Relaxed crystal structures

Cs2SiH6 (Fm-3m), relaxed in r2SCAN+rVV10:
{"group": "Fm-3m", "cell": {"a": 8.432}, "sites": [["Cs", "8c", 0.25, 0.25, 0.25], ["Si", "4a", 0, 0, 0], ["H", "24e", 0.1906, 0, 0]]}

Fr2SiCl6 (Fm-3m), relaxed in r2SCAN+rVV10:
{"group": "Fm-3m", "cell": {"a": 10.273}, "sites": [["Fr", "8c", 0.25, 0.25, 0.25], ["Si", "4a", 0, 0, 0], ["Cl", "24e", 0.2173, 0, 0]]}

Li2SiCl6 (Fm-3m), relaxed in r2SCAN:
{"group": "Fm-3m", "cell": {"a": 9.325}, "sites": [["Li", "8c", 0.25, 0.25, 0.25], ["Si", "4a", 0, 0, 0], ["Cl", "24e", 0.2368, 0, 0]]}

Ba2MgCl6 (Fm-3m), relaxed in r2SCAN:
{"group": "Fm-3m", "cell": {"a": 9.725}, "sites": [["Ba", "8c", 0.25, 0.25, 0.25], ["Mg", "4a", 0, 0, 0], ["Cl", "24e", 0.25, 0, 0]]}
